Relaxed surfaces of HgGa2S4 (I-4)

Miller indices refer to the conventional cell with roughly a = 5.5 Å, c = 10.2 Å. A slab's termination, or an adsorbate's site, needn't be the most stable one. Unless it was free, the lattice is the bulk crystal's, which may come from another functional.

A (100) slab (8 Ga, 4 Hg and 16 S atoms), relaxed in r2SCAN+rVV10:
28
Lattice="5.5427 0 0 0 10.1975 0 0 0 25.4744" pbc="T T F"
S 3.764 1.072 6.966
S 1.363 3.839 7.24
Ga 2.798 2.503 8.338
Hg 5.419 0.7 8.589
Ga 0.322 4.69 8.936
S 1.26 6.508 9.829
S 4.149 3.688 9.861
S 4.116 8.8 10.026
S 1.596 1.428 10.083
Ga 2.79 10.091 11.3
Ga 5.513 7.657 11.361
Hg 2.767 5.182 11.454
S 4.011 1.39 12.564
S 1.519 8.762 12.641
S 1.252 3.663 12.834
S 4.303 6.489 12.911
Hg 0.005 0.084 14.02
Ga 2.801 2.558 14.114
Ga 5.524 4.992 14.174
S 4.198 3.701 15.448
S 1.176 6.527 15.391
S 1.512 1.409 15.645
S 4.165 8.787 15.613
Ga 2.45 9.788 16.538
Hg 2.895 5.798 16.885
Ga 5.516 7.602 17.136
S 1.408 8.937 18.235
S 4.55 6.171 18.508

A (211) slab (10 Ga, 5 Hg and 20 S atoms), relaxed in r2SCAN+rVV10 with the first 13 atoms held:
35
Lattice="6.431 0 0 -0.7347 10.1125 0 0 0 26.0687" pbc="T T F"
S 3.487 9.11 10.913
Ga 4.869 4.969 11.285
S 2.763 5.705 11.773
Hg 4.042 1.345 11.887
S 1.632 2.112 12.197
S 0.388 8.68 12.667
Ga 1.654 4.21 13.092
S 5.875 4.727 13.321
Ga 0.827 0.586 13.694
S 5.151 1.321 14.181
Hg 5.696 7.074 14.296
S 3.286 7.841 14.606
S 2.777 4.297 15.075
S 4.144 0.862 7.444
S 2.726 7.329 7.58
S 1.509 3.597 7.951
Hg 0.043 1.583 8.091
Ga 3.277 2.568 8.614
Ga 2.637 9.151 8.775
S 0.526 9.928 9.379
Hg 1.863 6.065 9.451
S 5.717 6.447 9.794
S 4.898 2.998 10.107
Ga 5.68 8.541 10.705
Ga 3.346 9.906 15.56
S 1.869 0.385 15.696
Ga 2.49 6.315 16.131
S 0.362 7.035 16.63
Hg 1.951 2.678 16.941
S 5.883 3.34 17.029
Ga 5.392 5.45 17.364
S 4.354 9.913 17.553
Ga 4.537 1.837 18.114
S 3.509 6.198 18.123
S 2.851 2.556 19.221

A (100) slab (12 Ga, 6 Hg and 24 S atoms), relaxed in r2SCAN+rVV10 with the first 18 atoms held:
42
Lattice="5.5427 0 0 0 10.1975 0 0 0 31.0171" pbc="T T F"
S 4.049 1.407 12.613
S 1.51 8.79 12.629
S 1.261 3.691 12.845
S 4.265 6.506 12.862
Hg 0 0 14.123
Ga 2.771 2.549 14.123
Ga 0 5.099 14.123
S 4.281 3.691 15.4
S 1.277 6.506 15.384
S 1.494 1.407 15.633
S 4.033 8.79 15.617
Ga 2.771 0 16.894
Hg 2.771 5.099 16.894
Ga 0 7.648 16.894
S 4.049 1.407 18.155
S 1.51 8.79 18.172
S 1.261 3.691 18.388
S 4.265 6.506 18.404
S 3.779 1.071 6.975
S 1.385 3.859 7.225
Ga 2.806 2.511 8.329
Hg 5.432 0.719 8.609
Ga 0.333 4.712 8.913
S 4.174 3.689 9.847
S 1.25 6.538 9.812
S 4.099 8.844 10.029
S 1.608 1.473 10.094
Ga 5.506 7.7 11.345
Ga 2.805 10.149 11.332
Hg 2.755 5.161 11.392
Hg 0.016 0.063 19.625
Ga 2.808 2.601 19.672
Ga 5.509 5.05 19.685
S 1.163 6.571 20.923
S 4.215 3.746 20.988
S 1.522 1.439 21.205
S 4.14 8.787 21.17
Ga 2.439 9.811 22.104
Hg 2.882 5.817 22.408
Ga 5.508 7.609 22.688
S 1.387 8.958 23.792
S 4.535 6.169 24.043
